Relaxed point defects in Hf7SiO16 (P1)

Each is one defect in a periodic cell, named by the atoms that it adds and removes. Nearby atoms may have rearranged, and its site needn't be the most stable one. Unless it was free, the lattice is the bulk crystal's, which may come from another functional.

V in place of one Hf atom (Hf27O64Si4V, charge +1), loosely relaxed in r2SCAN:
96
Lattice="-6.8453 7.3323 0.0054 -0.9916 -0.922 -10.0242 -7.7716 -7.3639 0.0145" pbc="T T T"
Hf -7.85 6.361 -9.995
O -10.176 -0.554 -9.173
O -2.907 -0.647 -9.176
O -8.389 1.66 -9.21
O -8.855 -6.081 -9.124
O -6.755 -4.33 -9.129
O -12.25 -2.018 -9.126
O -5.034 -1.987 -9.139
O -6.183 3.05 -9.122
O -8.394 4.457 -8.855
O -12.276 0.717 -8.83
O -4.915 0.756 -8.827
O -8.82 -2.758 -8.747
O -10.909 -4.463 -8.6
O -10.695 2.9 -8.505
O -7.251 -0.741 -8.392
O -14.529 -0.887 -8.308
Hf -3.403 -2.389 -7.883
Hf -6.74 1.247 -7.897
Hf -7.216 -6.176 -7.819
Hf -10.661 -2.361 -7.83
Hf -2.854 0.999 -7.767
Hf -6.743 -2.669 -7.718
Hf -10.226 1.046 -7.727
Hf -6.234 4.605 -7.702
O -7.367 -4.443 -6.74
O -10.729 -0.695 -6.669
O -3.401 -0.716 -6.686
O -8.538 0.902 -6.66
O -6.909 2.895 -6.719
O -8.989 -6.478 -6.577
O -12.346 -3.027 -6.58
O -5.076 -2.948 -6.589
O -6.07 0.254 -6.176
O -10.102 -3.439 -6.099
O -7.754 -2.052 -6.051
O -13.37 0.198 -6.122
O -9.68 3.898 -6.128
O -3.808 1.81 -5.975
O -7.28 5.257 -6.017
O -11.155 1.801 -5.95
Si -11.593 -3.975 -5.255
Si -4.336 -3.939 -5.287
Hf -7.804 -0.275 -5.163
Hf -8.261 -7.662 -5.116
Hf -8.407 -3.887 -5.098
Hf -4.437 -0.072 -5.054
Hf -7.995 3.473 -5.11
Hf -11.74 -0.106 -4.996
O -5.779 -3.963 -4.3
O -5.301 3.318 -4.249
O -11.581 -1.98 -4.15
O -4.265 -1.908 -4.12
O -7.703 1.716 -4.057
O -8.146 -5.641 -4.013
O -9.539 -0.309 -4.041
O -2.206 -0.306 -4.007
O -10.38 -4.24 -3.885
O -9.932 3.131 -3.887
O -13.62 -0.53 -3.664
O -6.324 -0.468 -3.699
O -8.157 -2.587 -3.546
O -7.714 4.734 -3.509
O -11.578 1.051 -3.36
O -4.254 1.05 -3.379
Hf -6.058 -2.433 -2.924
Hf -5.596 4.905 -2.949
Hf -9.572 1.336 -2.795
Hf -2.25 1.358 -2.785
Hf -10.045 -2.064 -2.729
Hf -2.741 -2.012 -2.748
Hf -6.08 1.473 -2.66
Hf -6.545 -5.901 -2.588
O -6.609 -4.133 -1.684
O -11.789 -2.67 -1.717
O -4.406 -2.676 -1.714
O -7.86 1.019 -1.665
O -8.324 -6.386 -1.62
O -6.26 3.248 -1.617
O -10.197 -0.455 -1.474
O -2.914 -0.451 -1.469
O -9.432 -3.276 -1.171
O -7.045 -1.686 -1.176
O -6.561 5.604 -1.124
O -10.476 1.874 -1.024
O -3.182 1.871 -1.031
O -8.805 4.126 -0.988
O -12.66 0.493 -0.803
O -5.369 0.569 -0.842
V -7.228 4.049 -0.269
Hf -4.032 -3.762 -0.07
Hf -7.737 -3.365 -0.136
Hf -7.325 -0.06 -0.057
Si -11.012 0.363 -0.134
Si -3.732 0.39 -0.147
Hf -3.466 3.619 -0.114

V in place of one Hf atom (Hf27O64Si4V, charge -1, atomic moments summing to 1.9 μB), loosely relaxed in r2SCAN:
96
Lattice="-6.8453 7.3323 0.0054 -0.9916 -0.922 -10.0242 -7.7716 -7.3639 0.0145" pbc="T T T"
O -12.303 -2.052 -9.154
O -10.24 -0.643 -9.194
O -2.914 -0.615 -9.193
O -8.864 -6.025 -9.106
O -6.708 -4.33 -9.147
O -4.991 -2.006 -9.141
O -8.452 1.336 -9.119
O -6.253 3.005 -9.144
O -12.244 0.713 -8.816
O -4.931 0.751 -8.815
O -8.352 4.539 -8.76
O -8.826 -2.774 -8.726
O -10.974 -4.462 -8.584
O -10.62 2.897 -8.491
O -14.509 -0.855 -8.342
O -7.199 -0.823 -8.343
Hf -10.698 -2.379 -7.853
Hf -3.359 -2.387 -7.88
Hf -6.785 1.202 -7.884
Hf -7.204 -6.18 -7.845
Hf -10.16 1.018 -7.774
Hf -2.86 1.008 -7.763
Hf -6.709 -2.72 -7.721
Hf -6.289 4.611 -7.743
O -7.373 -4.466 -6.737
O -10.718 -0.713 -6.683
O -3.403 -0.711 -6.685
O -6.919 2.881 -6.733
O -8.993 -6.495 -6.58
O -12.369 -3.024 -6.612
O -5.056 -2.971 -6.586
O -8.538 0.869 -6.583
O -10.12 -3.437 -6.111
O -13.371 0.205 -6.127
O -6.061 0.235 -6.147
O -9.656 3.912 -6.108
O -7.731 -2.083 -6.042
O -3.811 1.812 -5.976
O -7.276 5.262 -6.05
O -11.125 1.804 -5.948
Si -11.626 -3.964 -5.275
Si -4.308 -3.936 -5.274
Hf -8.265 -7.681 -5.112
Hf -8.426 -3.882 -5.108
Hf -7.784 -0.314 -5.132
Hf -7.97 3.462 -5.109
Hf -11.727 -0.083 -5.019
Hf -4.429 -0.089 -5.025
O -5.769 -3.978 -4.293
O -5.31 3.364 -4.299
O -11.578 -1.946 -4.146
O -4.246 -1.939 -4.128
O -8.152 -5.625 -4.025
O -9.527 -0.298 -4.026
O -2.211 -0.279 -4.009
O -7.683 1.717 -4.034
O -10.394 -4.224 -3.891
O -9.92 3.112 -3.886
O -13.622 -0.497 -3.675
O -6.302 -0.491 -3.693
O -8.172 -2.573 -3.559
O -7.713 4.777 -3.573
O -11.572 1.056 -3.362
O -4.263 1.073 -3.382
Hf -6.055 -2.427 -2.931
Hf -5.63 4.917 -2.913
Hf -9.558 1.347 -2.782
Hf -2.258 1.372 -2.787
Hf -10.058 -2.048 -2.729
Hf -2.712 -2.036 -2.668
Hf -6.546 -5.89 -2.61
Hf -6.077 1.492 -2.612
O -6.637 -4.115 -1.717
O -11.784 -2.636 -1.711
O -4.465 -2.629 -1.708
O -7.862 1.004 -1.651
O -6.169 3.237 -1.699
O -8.335 -6.322 -1.621
O -10.224 -0.447 -1.487
O -2.919 -0.409 -1.477
O -7.055 -1.646 -1.167
O -6.629 5.698 -1.211
O -9.437 -3.249 -1.147
O -8.944 4.136 -1.067
O -10.488 1.862 -1.021
O -3.191 1.895 -1.028
O -12.665 0.526 -0.809
O -5.357 0.561 -0.806
Hf -7.709 -3.336 -0.156
V -7.169 4.024 -0.189
Si -11.023 0.363 -0.136
Si -3.72 0.398 -0.129
Hf -10.757 3.605 -0.11
Hf -3.503 3.63 -0.116
Hf -7.325 -0.016 0.007
Hf -6.865 7.27 -0.012

V in place of one Hf atom (Hf27O64Si4V, charge -3, atomic moments summing to 2 μB), loosely relaxed in r2SCAN:
96
Lattice="-6.8453 7.3323 0.0054 -0.9916 -0.922 -10.0242 -7.7716 -7.3639 0.0145" pbc="T T T"
Hf -8.32 -0.919 -9.959
O -12.324 -2.072 -9.184
O -4.981 -2.032 -9.155
O -10.29 -0.655 -9.235
O -2.945 -0.619 -9.241
O -8.853 -6.043 -9.128
O -6.706 -4.344 -9.146
O -8.46 1.239 -9.101
O -6.208 3.005 -9.118
O -12.233 0.721 -8.809
O -4.918 0.76 -8.813
O -10.908 -4.457 -8.619
O -8.739 -2.745 -8.607
O -8.333 4.623 -8.648
O -10.615 2.895 -8.463
O -14.469 -0.835 -8.343
O -7.142 -0.822 -8.313
Hf -7.196 -6.171 -7.864
Hf -10.695 -2.391 -7.888
Hf -3.351 -2.405 -7.876
Hf -6.791 1.208 -7.893
Hf -10.165 0.995 -7.779
Hf -2.861 0.997 -7.789
Hf -6.298 4.62 -7.757
Hf -6.691 -2.728 -7.734
O -7.366 -4.477 -6.727
O -10.738 -0.717 -6.693
O -3.419 -0.709 -6.703
O -6.935 2.886 -6.736
O -8.99 -6.508 -6.595
O -12.361 -3.041 -6.646
O -5.05 -2.98 -6.556
O -8.538 0.87 -6.568
O -10.111 -3.437 -6.119
O -13.365 0.231 -6.127
O -6.057 0.264 -6.132
O -9.639 3.925 -6.077
O -7.692 -2.088 -6.019
O -3.793 1.812 -5.977
O -7.231 5.269 -6.022
O -11.107 1.814 -5.914
Si -11.633 -3.95 -5.294
Si -4.303 -3.917 -5.242
Hf -8.259 -7.665 -5.11
Hf -8.426 -3.875 -5.117
Hf -7.782 -0.313 -5.137
Hf -7.949 3.464 -5.099
Hf -11.73 -0.072 -5.019
Hf -4.423 -0.094 -5.029
O -5.327 3.375 -4.352
O -5.781 -4 -4.259
O -11.596 -1.961 -4.182
O -4.267 -1.963 -4.148
O -8.165 -5.623 -4.037
O -9.541 -0.304 -4.043
O -2.229 -0.275 -4.04
O -7.697 1.704 -4.033
O -10.404 -4.213 -3.892
O -9.919 3.12 -3.853
O -13.614 -0.485 -3.681
O -6.308 -0.51 -3.697
O -8.19 -2.567 -3.556
O -7.728 4.799 -3.57
O -11.574 1.057 -3.352
O -4.273 1.075 -3.392
Hf -6.098 -2.437 -2.906
Hf -5.653 4.901 -2.908
Hf -10.077 -2.069 -2.754
Hf -9.558 1.334 -2.775
Hf -2.27 1.369 -2.796
Hf -2.736 -2.065 -2.664
Hf -6.555 -5.867 -2.602
Hf -6.091 1.459 -2.589
O -6.184 3.208 -1.809
O -6.713 -4.107 -1.705
O -11.791 -2.663 -1.735
O -4.503 -2.647 -1.713
O -8.345 -6.342 -1.639
O -7.874 0.957 -1.646
O -10.251 -0.457 -1.518
O -2.943 -0.404 -1.511
O -9.455 -3.244 -1.177
O -6.555 5.746 -1.205
O -7.042 -1.639 -1.131
O -8.999 4.175 -1.077
O -10.479 1.862 -1.024
O -3.192 1.901 -1.036
O -12.655 0.564 -0.806
O -5.348 0.556 -0.792
V -7.124 4.044 -0.163
Hf -7.762 -3.275 -0.098
Si -11.012 0.359 -0.147
Si -3.702 0.392 -0.133
Hf -10.729 3.612 -0.105
Hf -3.493 3.64 -0.123
Hf -6.856 7.277 -0.004

V in place of one Hf atom (Hf27O64Si4V, charge -2, atomic moments summing to 2.7 μB), loosely relaxed in r2SCAN:
96
Lattice="-6.8453 7.3323 0.0054 -0.9916 -0.922 -10.0242 -7.7716 -7.3639 0.0145" pbc="T T T"
Hf -8.311 -0.922 -9.996
O -6.709 -4.331 -9.151
O -12.305 -2.055 -9.162
O -4.985 -2.023 -9.154
O -10.254 -0.663 -9.201
O -2.93 -0.607 -9.215
O -8.862 -6.026 -9.108
O -8.461 1.25 -9.096
O -6.21 3.008 -9.108
O -12.228 0.717 -8.806
O -4.932 0.745 -8.815
O -8.823 -2.769 -8.718
O -10.96 -4.463 -8.591
O -8.339 4.622 -8.647
O -10.623 2.894 -8.476
O -14.473 -0.834 -8.342
O -7.174 -0.841 -8.329
Hf -7.194 -6.177 -7.854
Hf -10.705 -2.382 -7.856
Hf -3.35 -2.395 -7.882
Hf -6.796 1.208 -7.891
Hf -10.157 1.014 -7.784
Hf -2.862 1.005 -7.771
Hf -6.699 -2.73 -7.722
Hf -6.306 4.616 -7.747
O -7.376 -4.469 -6.736
O -10.72 -0.716 -6.683
O -3.405 -0.71 -6.693
O -6.934 2.882 -6.728
O -8.993 -6.498 -6.586
O -12.364 -3.027 -6.625
O -5.059 -2.975 -6.577
O -8.543 0.866 -6.574
O -10.119 -3.44 -6.116
O -13.366 0.225 -6.124
O -6.064 0.242 -6.146
O -9.652 3.922 -6.091
O -7.729 -2.089 -6.04
O -3.809 1.808 -5.99
O -7.247 5.268 -6.025
O -11.115 1.81 -5.934
Si -11.633 -3.967 -5.289
Si -4.307 -3.926 -5.261
Hf -8.26 -7.675 -5.106
Hf -8.432 -3.886 -5.111
Hf -7.789 -0.314 -5.138
Hf -7.962 3.467 -5.1
Hf -11.726 -0.077 -5.014
Hf -4.431 -0.099 -5.031
O -5.781 -3.988 -4.29
O -5.311 3.369 -4.335
O -4.26 -1.959 -4.151
O -11.578 -1.943 -4.148
O -8.159 -5.624 -4.024
O -9.53 -0.298 -4.026
O -2.218 -0.278 -4.025
O -7.693 1.709 -4.04
O -10.399 -4.23 -3.9
O -9.923 3.116 -3.872
O -13.616 -0.491 -3.681
O -6.307 -0.509 -3.71
O -8.186 -2.577 -3.562
O -7.721 4.79 -3.569
O -11.572 1.059 -3.354
O -4.267 1.064 -3.396
Hf -6.075 -2.432 -2.937
Hf -5.642 4.9 -2.895
Hf -9.554 1.348 -2.775
Hf -2.266 1.363 -2.789
Hf -2.725 -2.053 -2.66
Hf -10.065 -2.046 -2.73
Hf -6.552 -5.9 -2.6
Hf -6.082 1.477 -2.61
O -6.157 3.209 -1.794
O -6.662 -4.117 -1.724
O -11.774 -2.641 -1.714
O -4.503 -2.622 -1.717
O -7.867 0.978 -1.654
O -8.343 -6.325 -1.621
O -10.234 -0.446 -1.492
O -2.932 -0.4 -1.494
O -7.065 -1.642 -1.163
O -6.562 5.748 -1.21
O -9.435 -3.243 -1.146
O -9 4.166 -1.086
O -10.477 1.863 -1.014
O -3.197 1.899 -1.034
O -12.655 0.558 -0.8
O -5.356 0.553 -0.797
Hf -7.709 -3.329 -0.154
V -7.123 4.042 -0.165
Si -11.016 0.367 -0.132
Si -3.715 0.395 -0.13
Hf -10.731 3.623 -0.124
Hf -3.507 3.631 -0.117
Hf -6.86 7.267 -0.003

V in place of one Hf atom (Hf27O64Si4V, atomic moments summing to 1 μB), loosely relaxed in r2SCAN:
96
Lattice="-6.8453 7.3323 0.0054 -0.9916 -0.922 -10.0242 -7.7716 -7.3639 0.0145" pbc="T T T"
Hf -7.861 6.37 -9.997
O -10.224 -0.612 -9.195
O -2.915 -0.616 -9.176
O -8.443 1.44 -9.154
O -6.258 3.034 -9.16
O -8.859 -6.051 -9.116
O -6.736 -4.329 -9.134
O -12.288 -2.039 -9.146
O -5.011 -1.994 -9.134
O -12.263 0.721 -8.832
O -4.937 0.763 -8.826
O -8.381 4.518 -8.795
O -8.827 -2.769 -8.735
O -10.958 -4.461 -8.602
O -10.664 2.901 -8.495
O -7.227 -0.793 -8.356
O -14.52 -0.863 -8.316
Hf -3.383 -2.382 -7.873
Hf -6.791 1.229 -7.906
Hf -7.21 -6.171 -7.831
Hf -10.686 -2.369 -7.847
Hf -10.157 1.034 -7.779
Hf -2.865 1.016 -7.759
Hf -6.725 -2.694 -7.712
Hf -6.272 4.605 -7.725
O -7.364 -4.456 -6.732
O -10.708 -0.701 -6.688
O -3.401 -0.706 -6.679
O -6.911 2.891 -6.73
O -8.992 -6.479 -6.575
O -12.36 -3.02 -6.606
O -5.064 -2.959 -6.581
O -8.538 0.895 -6.6
O -6.069 0.246 -6.163
O -10.11 -3.439 -6.113
O -13.367 0.203 -6.126
O -9.667 3.904 -6.114
O -7.742 -2.072 -6.043
O -11.134 1.796 -5.955
O -3.811 1.818 -5.975
O -7.278 5.26 -6.027
Si -11.606 -3.954 -5.267
Si -4.32 -3.956 -5.288
Hf -8.256 -7.665 -5.115
Hf -8.417 -3.882 -5.102
Hf -7.788 -0.299 -5.143
Hf -7.98 3.46 -5.109
Hf -11.723 -0.096 -5.023
Hf -4.442 -0.066 -5.041
O -5.76 -3.962 -4.293
O -5.306 3.339 -4.287
O -11.573 -1.981 -4.174
O -4.248 -1.896 -4.098
O -8.143 -5.632 -4.016
O -9.534 -0.309 -4.035
O -2.196 -0.295 -3.997
O -7.69 1.715 -4.04
O -10.381 -4.232 -3.891
O -9.925 3.122 -3.885
O -13.62 -0.524 -3.666
O -6.311 -0.484 -3.694
O -8.159 -2.583 -3.549
O -7.714 4.744 -3.53
O -11.575 1.047 -3.37
O -4.254 1.066 -3.376
Hf -6.049 -2.428 -2.918
Hf -5.602 4.894 -2.949
Hf -9.564 1.336 -2.791
Hf -2.252 1.368 -2.783
Hf -10.05 -2.058 -2.735
Hf -2.727 -2.016 -2.72
Hf -6.541 -5.902 -2.598
Hf -6.077 1.486 -2.623
O -6.618 -4.127 -1.697
O -4.415 -2.666 -1.704
O -11.784 -2.643 -1.722
O -7.863 1.009 -1.661
O -6.193 3.241 -1.67
O -8.326 -6.365 -1.62
O -10.213 -0.451 -1.488
O -2.906 -0.439 -1.463
O -9.44 -3.269 -1.165
O -7.048 -1.662 -1.165
O -6.579 5.634 -1.144
O -10.482 1.871 -1.028
O -3.188 1.881 -1.031
O -8.837 4.108 -1
O -12.664 0.505 -0.806
O -5.359 0.553 -0.822
V -7.222 4.086 -0.271
Hf -7.73 -3.345 -0.151
Hf -3.989 -3.755 -0.072
Si -11.018 0.358 -0.139
Si -3.731 0.394 -0.135
Hf -3.504 3.622 -0.122
Hf -7.326 -0.021 -0.017
